Relaxed structures: amorphous SiO2/HfO2 with an oxide layer of 50% Nb and 50% Te

Each slab has the added oxide between SiO2 below and HfO2 above. Learned potentials melted, quenched and relaxed it. DFT then relaxed only its middle, for up to 12 steps.

A slab (Hf24Nb4O114Si24Te4), relaxed in r2SCAN:
170
Lattice="10.5 0 0 0 10.5 0 0 0 30" pbc="T T F"
O 1.223 1.496 5.283
O 0.797 4.043 5.276
O 8.543 4.627 5.252
O 10.306 6.548 5.274
O 5.775 4.204 5.512
O 3.434 2.932 5.567
O 0.224 9.252 5.611
Si 10.056 5 5.756
Si 1.808 2.898 5.891
Si 1.114 0.074 6.064
Si 7.151 4.893 6.075
O 6.842 6.506 6.108
O 2.092 7.518 6.104
O 2.669 10.062 6.117
Si 0.482 7.724 6.156
O 4.549 8.046 6.414
Si 4.738 3.371 6.47
Si 3.081 8.616 6.751
Si 5.918 7.465 7.045
O 5.706 2.26 7.24
O 0.391 0.531 7.432
O 10.038 4.964 7.387
O 1.788 3.089 7.529
O 7.397 4.171 7.522
O 6.677 8.809 7.526
O 8.363 1.619 7.617
O 4.088 4.281 7.666
O 0.072 7.45 7.731
Si 7.131 2.637 8.007
Si 9.507 0.617 8.239
O 5.611 6.534 8.337
O 2.691 8.867 8.317
O 8.942 9.605 8.344
Si 2.647 4.184 8.401
O 1.87 5.605 8.391
Si 0.286 5.98 8.412
Si 7.537 9.067 8.872
O 3.025 0.994 9.343
O 7.745 7.549 9.498
Si 2.701 9.899 9.582
O 7.149 2.739 9.654
Si 6.429 6.595 9.716
O 9.8 1.067 9.77
O 6.491 9.839 9.835
O 2.887 3.605 9.885
O 10.257 6.015 9.925
O 1.258 9.87 10.328
O 6.733 5.19 10.413
Si 2.815 2.124 10.527
O 3.877 9.448 10.583
O 5.436 7.421 10.672
Si 5.402 9.041 10.788
Si 0.377 0.625 10.907
Si 7.445 3.79 10.867
O 1.329 1.912 11.142
O 8.996 4.195 11.201
Si 9.795 5.614 11.427
O 3.863 1.972 11.743
O 8.78 6.747 12.086
O 5.949 9.275 12.236
O 10.171 0.214 12.294
O 6.846 3.287 12.294
O 0.56 5.547 12.418
Te 7.138 6.657 13.09
Si 3.723 1.5 13.314
O 2.644 0.307 13.443
O 2.975 5.316 13.435
Si 1.533 6.076 13.633
O 1.787 7.675 13.597
O 8.108 0.097 13.84
O 5.198 1.088 13.838
Si 6.801 3.746 13.878
O 7.759 5.101 14.017
Hf 6.238 9.89 14.011
Te 9.813 0.741 14.13
O 3.166 2.785 14.181
O 5.312 4.365 14.153
O 7.383 7.978 14.326
Si 3.716 4.29 14.437
O 4.415 8.949 14.6
Hf 2.304 9.252 14.641
O 7.327 2.666 14.93
O 0.306 9.842 14.89
O 0.971 5.612 15.078
O 3.387 4.755 15.998
O 6.242 9.992 16.125
O 3.292 0.431 16.3
O 8.728 0.581 16.378
O 5.035 2.807 16.419
O 2.774 8.241 16.432
Hf 6.806 1.504 16.512
O 5.377 6.958 16.512
Nb 4.775 8.648 16.523
O 10.022 3.929 16.753
Hf 1.265 4.732 16.822
O 6.928 4.882 17.206
Te 8.759 9.378 17.254
Nb 3.79 1.762 17.4
Hf 4.993 5.027 17.404
O 2.255 3.052 17.847
Hf 8.544 4.173 18.025
O 5.489 1.081 18.113
O 7.636 2.305 18.134
O 1.27 6.221 18.137
O 10.278 9.607 18.224
O 4.456 9.018 18.334
Hf 2.416 7.936 18.45
O 7.571 9.921 18.624
O 4.042 6.321 18.755
O 2.152 9.846 18.815
O 4.949 3.685 18.94
O 8.988 5.857 18.983
O 3.48 1.489 19.39
O 0.481 4.146 19.371
O 0.484 1.485 19.567
Hf 6.217 2.381 19.62
Te 1.81 2.731 19.83
O 0.625 7.818 19.931
O 7.571 3.938 19.966
O 7.701 7.604 20.134
Nb 0.601 5.97 20.201
Hf 0.588 10.012 20.175
Hf 3.934 10.046 20.173
O 3.018 8.21 20.42
Nb 7.807 5.838 20.594
Hf 7.357 9.502 20.569
Hf 4.357 6.843 20.734
O 5.93 0.581 20.765
O 5.451 8.576 20.83
O 2.275 5.643 20.973
O 5.942 5.599 21.142
O 9.225 10.131 21.072
O 2.264 0.056 21.223
O 9.552 5.499 21.298
O 0.593 1.52 22.831
O 4.1 1.517 22.826
O 7.605 1.517 22.826
O 0.603 6.772 22.84
O 4.109 6.772 22.831
O 7.604 6.77 22.835
O 0.6 4.246 23.029
O 4.104 4.243 23.016
O 7.603 4.242 23.025
O 0.598 9.492 23.032
O 4.099 9.492 23.025
O 7.603 9.489 23.027
Hf 2.349 0.109 23.314
Hf 5.852 0.105 23.308
Hf 9.349 0.109 23.315
Hf 2.354 5.362 23.315
Hf 5.853 5.361 23.313
Hf 9.351 5.362 23.321
Hf 0.599 2.774 24.415
Hf 4.101 2.774 24.407
Hf 7.6 2.769 24.412
Hf 0.6 8.025 24.425
Hf 4.102 8.023 24.418
Hf 7.601 8.022 24.421
O 2.349 1.482 24.782
O 5.852 1.478 24.777
O 9.347 1.479 24.788
O 2.354 3.922 24.837
O 5.848 3.92 24.838
O 9.349 3.921 24.845
O 2.36 6.73 24.79
O 5.852 6.728 24.791
O 9.35 6.729 24.797
O 2.35 9.173 24.845
O 5.851 9.171 24.841
O 9.349 9.173 24.849

A slab (Hf24Nb4O114Si24Te4), relaxed in r2SCAN:
170
Lattice="10.5 0 0 0 10.5 0 0 0 30" pbc="T T F"
O 4.267 8.167 5.245
O 5.078 5.465 5.299
O 4.216 2.88 5.374
O 3.462 0.288 5.488
O 9.48 2.924 5.686
O 6.843 3.628 5.738
O 1.594 2.156 5.768
Si 5.203 6.975 5.925
O 1.657 8.867 5.884
Si 3.172 1.799 6.045
Si 5.261 3.991 5.999
O 6.788 7.422 6.027
Si 3.259 9.254 5.996
O 10.28 0.239 6.121
O 8.656 5.58 6.208
Si 0.085 1.847 6.317
Si 8.335 3.964 6.312
O 9.494 8.159 6.257
Si 0.212 9.227 6.608
Si 8.275 7.118 6.689
O 4.516 6.729 7.364
O 4.916 3.97 7.611
O 3.715 9.208 7.566
O 3.427 1.845 7.656
O 0.013 2.103 7.918
O 8.313 3.641 7.893
O 0.502 9.185 8.226
O 8.092 7.309 8.309
Si 3.869 7.798 8.364
Si 4.4 2.756 8.584
Si 9.313 2.744 8.787
O 2.362 7.375 8.792
O 5.733 1.923 8.979
Si 0.997 8.059 9.293
O 8.324 1.585 9.421
O 10.361 6.928 9.499
Si 8.762 6.809 9.677
O 4.632 7.99 9.786
O 3.703 3.454 9.879
O 10.202 3.287 10.015
O 8.435 5.275 10.014
Si 6.896 1.917 10.126
O 1.192 8.848 10.666
O 8.063 7.67 10.847
O 7.14 3.287 10.987
O 6.385 0.831 11.184
Te 0.418 0.117 11.402
Si 8.082 4.535 11.414
Si 4.424 8.263 11.387
Si 3.34 3.344 11.472
Si 0.149 3.235 11.575
O 1.733 3.587 11.628
O 4.352 9.84 11.706
O 3.907 1.863 11.852
O 3.042 7.657 11.99
Si 5.048 0.723 12.105
O 5.715 7.663 12.14
O 9.476 4.186 12.224
Si 7.239 7.195 12.179
O 0.003 1.817 12.35
O 7.259 5.58 12.311
O 9.421 9.835 12.263
O 4.022 4.426 12.485
O 0.289 7.657 12.784
Si 1.802 8.335 12.822
O 1.604 10.017 12.763
Si 9.54 8.567 13.325
O 8.1 7.83 13.388
O 5.609 0.798 13.62
Si 4.165 4.437 14.124
O 2.197 8.125 14.373
O 7.08 3.029 14.502
O 4.489 2.916 14.575
O 5.46 5.339 14.629
Si 5.805 1.998 14.689
O 9.851 9.073 14.814
O 2.818 4.872 14.89
O 8.551 1.006 15.25
Te 9.023 3.081 15.284
O 4.569 7.955 15.261
O 8.294 4.921 15.689
O 5.962 1.427 16.192
Te 6.455 4.843 16.216
Nb 2.655 7.907 16.174
O 0.422 3.747 16.291
O 1.318 6.536 16.521
O 6.704 9.45 16.528
Te 10.019 8.276 16.58
Nb 1.977 4.591 16.657
O 1.172 9.117 16.743
Nb 7.605 0.628 16.768
O 6.681 6.609 16.792
Nb 5.431 8.132 16.827
O 8.486 2.626 17.091
O 3.798 6.548 17.148
O 3.732 9.309 17.144
O 3.125 3.234 17.193
O 9.137 9.832 17.292
O 2.115 4.966 18.748
O 7.516 0.885 18.775
O 5.051 8.057 18.834
O 4.846 1.077 18.885
O 10.179 8.002 18.876
O 2.334 1.02 19.004
O 4.728 4.547 19.014
O 10.025 4.63 18.958
O 7.534 4.661 18.988
O 9.989 1.113 19.125
Hf 3.676 2.721 19.13
O 2.47 8.073 19.075
O 7.715 8.056 19.099
Hf 3.685 6.339 19.249
Hf 3.614 9.879 19.207
Hf 8.957 2.915 19.251
Hf 8.882 6.306 19.421
Hf 9.001 9.782 19.404
Hf 1.001 1.114 20.5
Hf 6.222 1.057 20.46
Hf 1.008 4.633 20.465
Hf 6.177 4.553 20.489
Hf 1.088 8.056 20.512
Hf 6.29 8.086 20.523
O 5.142 2.771 20.71
O 10.404 2.912 20.736
O 5.154 6.371 20.715
O 5.122 9.802 20.659
O 7.674 2.754 20.842
O 2.424 2.935 20.799
O 10.36 6.356 20.801
O 10.444 9.767 20.775
O 2.422 6.287 20.954
O 7.66 6.304 21
O 2.427 9.831 20.95
O 7.659 9.889 20.958
O 1.275 1.084 22.615
O 6.525 1.081 22.616
O 1.275 4.582 22.617
O 6.523 4.583 22.617
O 1.275 8.083 22.614
O 6.525 8.079 22.614
O 3.803 1.084 22.816
O 9.055 1.08 22.815
O 3.803 4.586 22.815
O 9.053 4.578 22.816
O 3.804 8.084 22.813
O 9.053 8.081 22.813
Hf 2.692 2.834 23.1
Hf 7.942 2.829 23.101
Hf 2.692 6.335 23.1
Hf 7.942 6.33 23.099
Hf 2.692 9.833 23.1
Hf 7.943 9.832 23.1
Hf 0.031 1.079 24.203
Hf 5.278 1.082 24.202
Hf 0.029 4.578 24.202
Hf 5.277 4.583 24.203
Hf 0.028 8.079 24.201
Hf 5.28 8.082 24.201
O 1.326 2.831 24.573
O 4.132 2.835 24.628
O 6.573 2.831 24.572
O 9.385 2.829 24.627
O 1.326 6.333 24.573
O 4.135 6.336 24.627
O 6.577 6.334 24.574
O 9.386 6.33 24.625
O 1.326 9.831 24.573
O 4.134 9.832 24.627
O 6.575 9.834 24.571
O 9.385 9.829 24.627

A slab (Hf24Nb4O114Si24Te4), relaxed in r2SCAN:
170
Lattice="10.5 0 0 0 10.5 0 0 0 30" pbc="T T F"
O 6.141 0.869 5.26
O 5.346 5.989 5.438
O 4.824 8.987 5.381
O 8.602 1.873 5.547
O 6.362 3.542 5.487
O 3.577 0.885 5.88
Si 7.016 2.098 5.887
Si 4.957 0.007 5.988
O 0.947 1.643 6.021
O 10.083 3.88 6.01
Si 5.143 7.518 6.048
O 1.465 5.712 6.114
O 9.335 6.486 6.071
Si 9.977 2.309 6.356
Si 5.979 4.816 6.416
O 6.708 7.78 6.528
Si 10.425 5.354 6.566
Si 2.174 0.802 6.701
O 1.809 9.721 6.673
Si 7.979 6.825 6.946
O 3.753 7.246 6.911
O 7.331 5.355 7.136
Si 2.366 6.455 7.265
O 6.782 2.084 7.5
O 5.356 10.391 7.586
O 5.014 4.557 7.697
O 1.222 7.476 7.81
O 9.706 1.882 7.902
Si 1.21 9.049 8.02
O 10.347 5.186 8.182
O 2.41 1.189 8.297
O 8.545 7.534 8.266
O 10.334 9.829 8.295
Si 6.513 0.741 8.357
O 2.702 5.34 8.392
O 7.905 10.429 8.375
Si 9.359 0.531 8.736
Si 4.13 4.897 9.013
Si 9.355 6.278 9.144
O 2.109 9.332 9.337
Si 2.461 0.37 9.698
O 5.137 6.018 9.688
O 8.03 5.584 9.848
O 6.216 1.054 9.909
O 4.025 3.655 10.038
O 9.437 0.916 10.311
O 10.326 6.917 10.267
O 3.857 0.286 10.423
Si 6.557 5.836 10.524
O 1.487 1.058 10.755
Si 5.225 0.657 11.118
O 6.249 4.436 11.343
O 6.65 7.255 11.326
Si 0.052 1.252 11.444
Si 4.803 3.675 11.481
O 1.933 6.341 11.846
Si 0.351 6.71 11.801
O 5.011 2.096 11.935
O 0.059 2.797 11.933
O 5.635 9.773 11.914
O 10.003 5.425 12.322
Si 5.702 8.161 12.31
O 4.27 7.375 12.381
O 3.908 4.628 12.451
O 0.081 8.059 12.65
O 10.405 0.226 12.676
Si 3.264 6.131 12.762
Si 9.998 3.936 12.94
O 8.541 3.463 13.358
Si 10.309 9.376 13.581
O 6.406 8.079 13.769
Te 6.919 2.888 14.23
O 7.528 0.96 14.344
O 0.411 4.059 14.293
O 2.915 6.115 14.333
O 8.913 9.228 14.328
O 6.499 5.03 14.391
O 0.992 9.458 14.727
Nb 6.721 6.689 15.091
Te 2.245 0.209 15.402
O 0.594 1.562 15.644
O 5.22 2.626 15.609
Te 7.613 10.068 15.617
O 3.348 9.068 15.697
Te 3.823 4.969 15.795
O 7.722 3.081 15.953
Nb 0.542 3.345 16.015
O 5.059 6.752 16.1
O 8.114 6.79 16.128
O 2.296 3.703 16.446
O 9.033 0.051 16.774
O 6.345 0.654 16.918
O 2.804 6.115 16.982
O 2.183 0.266 17.246
Nb 6.192 2.673 17.181
Nb 3.852 8.027 17.167
O 9.901 4.175 17.262
O 5.118 4.457 17.398
O 5.274 8.939 17.813
O 2.525 8.388 18.53
O 4.973 2.004 18.607
O 7.275 3.957 18.618
Hf 9.203 0.294 18.724
O 0.412 1.456 18.848
O 7.568 1.515 18.828
Hf 9.187 5.271 18.789
O 0.371 6.483 18.864
Hf 5.911 0.04 19.024
Hf 2.343 5.627 18.991
O 7.485 6.435 18.962
O 4.285 6.774 18.969
Hf 1.948 10.477 19.232
Hf 5.687 5.236 19.296
O 0.086 9.43 19.35
O 7.806 9.438 19.267
O 1.184 4.104 19.424
O 3.93 10.365 19.588
O 3.731 4.304 19.657
O 9.22 3.994 20.349
Hf 4.219 2.518 20.409
Hf 0.405 2.674 20.436
Hf 7.539 2.747 20.423
Hf 0.587 7.826 20.414
Hf 7.378 7.821 20.432
Hf 3.915 8.297 20.436
O 5.758 9.072 20.584
O 2.266 1.638 20.743
O 5.856 3.834 20.769
O 2.291 6.624 20.805
O 5.903 1.302 20.899
O 9.223 1.383 20.868
O 9.265 6.965 20.891
O 2.113 9.209 20.901
O 5.815 6.554 20.953
O 0.531 7.805 22.549
O 4.026 7.807 22.548
O 7.534 7.805 22.546
O 0.532 2.555 22.553
O 4.026 2.558 22.552
O 7.534 2.555 22.55
O 0.535 0.029 22.743
O 4.034 0.032 22.742
O 7.535 0.03 22.744
O 0.536 5.277 22.744
O 4.034 5.281 22.743
O 7.536 5.279 22.738
Hf 2.284 1.149 23.036
Hf 5.785 1.147 23.035
Hf 9.286 1.147 23.036
Hf 2.284 6.398 23.035
Hf 5.786 6.397 23.03
Hf 9.286 6.396 23.031
Hf 0.535 3.812 24.137
Hf 4.034 3.815 24.135
Hf 7.536 3.813 24.131
Hf 0.534 9.06 24.133
Hf 4.033 9.064 24.133
Hf 7.535 9.059 24.131
O 2.283 2.522 24.508
O 5.783 2.523 24.502
O 9.285 2.52 24.506
O 2.282 7.771 24.504
O 5.784 7.771 24.498
O 9.284 7.768 24.501
O 2.287 4.964 24.564
O 5.787 4.963 24.558
O 9.283 4.962 24.56
O 2.285 10.213 24.562
O 5.784 10.211 24.561
O 9.285 10.21 24.563

A slab (Hf24Nb4O114Si24Te4), relaxed in r2SCAN:
170
Lattice="10.5 0 0 0 10.5 0 0 0 30" pbc="T T F"
O 1.266 4.502 5.313
O 0.423 7.21 5.421
O 9.204 5.132 5.49
O 2.024 1.841 5.638
O 6.231 4.824 5.678
O 7.524 7.031 5.746
O 1.295 9.807 5.706
O 6.347 9.361 5.827
Si 0.225 5.643 5.877
O 9.134 9.117 5.861
O 3.734 3.728 6.022
Si 2.143 3.384 6.142
Si 7.704 5.474 6.084
Si 0.193 8.676 6.146
O 3.873 10.435 6.23
Si 7.675 8.526 6.308
Si 2.305 0.413 6.372
Si 4.957 4.532 6.706
Si 5.14 9.681 6.903
O 4.251 5.845 7.345
O 0.579 5.734 7.471
O 7.866 5.01 7.633
O 4.654 8.32 7.642
O 1.551 3.405 7.684
O 0.396 8.59 7.738
O 5.615 3.677 7.923
O 7.579 8.41 7.933
O 2.048 0.667 7.955
O 5.914 10.472 8.104
O 7.849 2.363 8.372
Si 4.088 7.032 8.432
Si 7.139 3.821 8.452
Si 1.022 4.642 8.595
O 2.556 7.418 8.782
Si 7.001 9.549 8.928
Si 1.189 8.236 9.086
O 8.288 10.475 9.329
Si 2.374 0.253 9.494
O 10.232 4.7 9.611
O 2.246 4.911 9.635
O 4.857 6.516 9.71
Si 8.35 1.534 9.788
O 0.056 7.361 9.848
O 3.84 10.16 9.858
O 7.092 4.33 10.037
O 1.392 9.556 9.952
O 6.224 8.993 10.221
O 1.995 1.555 10.316
O 9.837 1.969 10.395
Si 10.121 6.027 10.6
O 7.231 1.643 10.971
Si 4.854 9.5 10.951
O 8.651 6.071 11.228
Si 0.771 2.029 11.251
Si 2.053 4.903 11.258
Si 4.622 6.579 11.296
Si 7.314 5.16 11.421
O 1.423 3.475 11.713
O 0.825 5.886 11.712
O 4.264 8.134 11.66
O 3.453 5.542 11.807
O 6.051 6.107 11.856
O 5.212 0.156 11.992
Si 6.402 1.212 12.318
O 0.67 1.103 12.55
O 7.523 4.298 12.783
O 5.687 2.522 12.951
O 7.372 0.525 13.399
Si 6.477 3.615 13.868
Si 0.805 1.067 14.184
Te 0.14 4.801 14.203
O 9.67 6.483 14.352
O 5.369 4.669 14.473
O 1.695 2.377 14.587
O 9.769 1.118 14.686
O 1.461 10.192 14.751
O 1.742 5.357 14.862
Te 4.549 6.332 14.871
O 6.044 7.543 14.872
O 7.284 2.876 15.03
Nb 8.082 0.395 15.187
O 8.566 9.113 15.281
Nb 8.431 7.058 15.697
O 9.968 3.968 15.775
O 7.621 5.418 15.928
O 6.269 10.277 15.99
O 3.756 9.249 16.061
O 3.94 2.622 16.435
Te 2.076 2.976 16.5
Nb 2.041 9.712 16.544
Nb 5.612 8.705 16.596
Hf 8.291 3.531 16.739
O 4.504 6.599 16.71
O 8.185 1.369 16.847
O 1.221 1.239 16.871
O 1.306 8.109 16.898
O 9.53 6.814 17.139
O 7.22 7.826 17.25
O 6.384 2.892 18.111
Te 4.739 1.833 18.302
Hf 0.946 6.562 18.393
O 5.006 8.626 18.392
O 9.681 2.503 18.514
O 8.148 4.588 18.474
O 0.182 4.791 18.455
O 2.329 10.257 18.452
O 2.404 2.621 18.596
O 2.76 5.361 18.552
O 6.256 0.384 18.794
Hf 8.072 6.628 18.801
O 9.634 10.452 18.782
Hf 0.817 1.288 19.017
Hf 8.034 1.307 19.01
O 6.106 5.949 18.972
Hf 4.221 6.685 19.144
O 2.332 7.679 19.404
O 9.991 7.444 19.525
O 4.601 2.994 19.842
Hf 6.41 4.209 20.043
O 7.633 8.218 19.992
Hf 9.734 4.029 20.072
Hf 2.517 4.077 20.152
Hf 5.991 9.41 20.23
Hf 9.474 9.197 20.31
Hf 2.829 9.368 20.282
O 7.888 2.81 20.377
O 0.834 2.703 20.497
O 0.925 10.334 20.643
O 7.922 0.089 20.723
O 4.354 0.171 20.662
O 0.975 5.344 20.704
O 4.295 5.311 20.676
O 8.071 5.471 20.687
O 4.492 8.072 20.673
O 2.67 4.202 22.336
O 6.174 4.194 22.339
O 9.67 4.197 22.337
O 2.665 9.448 22.336
O 6.171 9.445 22.341
O 9.662 9.448 22.34
O 2.67 1.472 22.538
O 6.171 1.469 22.545
O 9.668 1.473 22.54
O 2.668 6.725 22.522
O 6.167 6.719 22.53
O 9.665 6.722 22.526
Hf 0.917 0.358 22.826
Hf 4.418 0.358 22.832
Hf 7.919 0.355 22.833
Hf 0.917 5.607 22.814
Hf 4.416 5.605 22.82
Hf 7.917 5.603 22.82
Hf 2.671 2.944 23.922
Hf 6.172 2.94 23.927
Hf 9.672 2.943 23.924
Hf 2.666 8.188 23.915
Hf 6.168 8.186 23.92
Hf 9.666 8.187 23.918
O 0.919 4.233 24.287
O 4.417 4.232 24.292
O 7.922 4.231 24.294
O 0.918 7.037 24.342
O 4.415 7.037 24.346
O 7.917 7.035 24.346
O 0.913 9.477 24.291
O 4.413 9.476 24.294
O 7.916 9.475 24.3
O 0.921 1.792 24.353
O 4.42 1.792 24.358
O 7.922 1.79 24.361

A slab (Hf24Nb4O114Si24Te4), relaxed in r2SCAN:
170
Lattice="10.5 0 0 0 10.5 0 0 0 30" pbc="T T F"
O 4.432 2.27 5.21
O 1.666 3.479 5.327
O 6.175 0.134 5.495
O 7.003 2.709 5.628
O 9.395 3.806 5.554
Si 5.783 1.675 5.937
Si 3.135 2.977 5.943
O 8.606 9.774 5.879
O 7.207 5.324 6.17
O 6.801 7.912 6.152
O 0.163 8.031 6.202
Si 0.353 3.848 6.278
Si 7.929 3.869 6.281
Si 7.053 9.508 6.322
O 0.58 0.2 6.435
O 3.737 4.37 6.508
Si 10.016 9.482 6.618
O 2.503 6.864 6.655
O 2.725 1.775 6.948
O 0.433 5.36 6.895
Si 6.63 6.561 7.057
Si 0.928 6.899 7.108
Si 3.577 5.791 7.254
O 5.041 6.431 7.346
Si 1.262 1.297 7.438
O 0.365 2.667 7.425
O 5.627 1.62 7.572
O 8.175 3.65 7.867
O 6.676 9.743 7.894
O 9.646 9.429 8.187
O 7.392 6.573 8.502
Si 6.426 0.661 8.629
O 2.892 5.455 8.685
O 0.65 7.372 8.663
O 1.536 0.612 8.867
O 7.923 1.244 8.892
Si 8.383 2.927 9.231
Si 10.083 8.336 9.364
O 9.796 2.674 9.892
Si 7.952 6.071 9.93
O 5.794 0.319 10.062
O 8.037 4.409 10.073
O 9.102 7.243 10.1
Si 3.337 5.626 10.233
Si 1.169 0.163 10.443
O 0.339 9.285 10.401
O 4.811 4.961 10.486
O 3.5 7.207 10.646
O 2.298 4.808 11.152
O 6.979 6.358 11.197
O 0.3 1.126 11.448
O 2.497 10.417 11.354
Si 9.898 2.451 11.495
Si 6.127 10.345 11.579
Si 5.773 5.406 11.725
O 5.191 9.047 11.825
Si 4.162 7.791 12.025
O 7.607 9.86 12.049
O 8.39 2.348 12.168
O 0.105 3.708 12.157
O 0.542 6.33 12.267
O 5.93 1.312 12.361
O 6.321 4.046 12.416
Si 1.232 4.856 12.367
O 4.922 6.466 12.662
O 9.885 8.534 12.668
Si 6.92 2.582 12.822
Si 2.596 9.992 12.949
O 3.011 8.404 12.978
Si 8.614 9.428 13.275
O 3.833 0.321 13.615
Te 9.857 6.938 13.674
O 1.768 4.669 13.841
O 1.284 10.312 13.796
O 9.179 0.206 14.043
O 8.116 8.193 14.244
O 6.59 2.461 14.411
Nb 4.766 1.646 14.597
O 3.575 2.977 14.672
O 0.629 7.469 15.011
O 0.418 2.301 15.229
Nb 0.227 0.493 15.297
Te 6.036 8.238 15.51
Hf 1.832 3.767 15.629
O 6.766 9.999 15.583
O 4.314 8.844 15.941
O 4.629 1.022 16.276
O 1.655 0.053 16.416
O 0.062 4.956 16.441
O 2.537 5.584 16.364
O 9.339 0.113 16.723
Nb 1.24 6.771 16.754
Te 7.542 0.704 17.093
Te 8.721 5.384 17.136
O 2.517 2.804 17.22
O 6.56 7.575 17.173
Hf 3.444 10.101 17.206
O 9.708 7.108 17.316
O 2.223 8.214 17.467
O 8.822 3.943 18.346
O 6.731 10.088 18.377
O 3.732 0.936 18.782
O 4.348 9.023 18.813
O 8.337 1.341 18.886
O 4.376 3.705 18.912
O 7.986 6.241 18.892
O 1.146 6.379 18.884
O 0.991 1.249 19.07
Nb 2.833 2.722 19.072
O 1.044 3.726 19.084
O 4.503 6.581 19.257
Hf 9.764 7.61 19.341
Hf 6.2 7.864 19.252
Hf 9.936 2.487 19.422
Hf 2.768 7.779 19.504
O 0.722 8.88 19.648
O 8.322 8.768 19.851
Hf 4.48 0.025 20.503
Hf 7.703 0.107 20.468
Hf 4.649 4.978 20.519
Hf 1.176 0.057 20.629
O 6.372 3.966 20.626
Hf 7.951 5.022 20.627
Hf 1.071 5.075 20.594
O 6.05 9.235 20.725
O 2.804 3.999 20.77
O 2.853 9.294 20.846
O 9.706 3.881 20.872
O 9.724 1.03 21
O 6.132 1.238 21.002
O 2.774 1.366 21.029
O 6.397 6.527 20.959
O 9.811 6.478 20.976
O 2.585 6.521 21.066
O 0.983 0.1 22.682
O 4.485 0.104 22.681
O 7.991 0.1 22.682
O 0.982 5.35 22.683
O 4.481 5.353 22.681
O 7.991 5.352 22.682
O 0.983 2.628 22.878
O 4.48 2.631 22.875
O 7.98 2.629 22.88
O 0.979 7.878 22.881
O 4.479 7.88 22.878
O 7.977 7.878 22.88
Hf 2.731 1.517 23.165
Hf 6.229 1.519 23.166
Hf 9.731 1.515 23.165
Hf 2.728 6.768 23.167
Hf 6.228 6.767 23.168
Hf 9.729 6.765 23.168
Hf 0.982 4.102 24.267
Hf 4.48 4.103 24.265
Hf 7.983 4.102 24.266
Hf 0.98 9.353 24.267
Hf 4.48 9.353 24.267
Hf 7.98 9.352 24.267
O 2.73 0.148 24.638
O 6.232 0.147 24.636
O 9.732 0.146 24.64
O 2.73 5.398 24.64
O 6.231 5.396 24.637
O 9.733 5.397 24.642
O 2.732 2.956 24.691
O 6.228 2.957 24.691
O 9.732 2.956 24.689
O 2.731 8.208 24.692
O 6.226 8.206 24.695
O 9.728 8.206 24.692
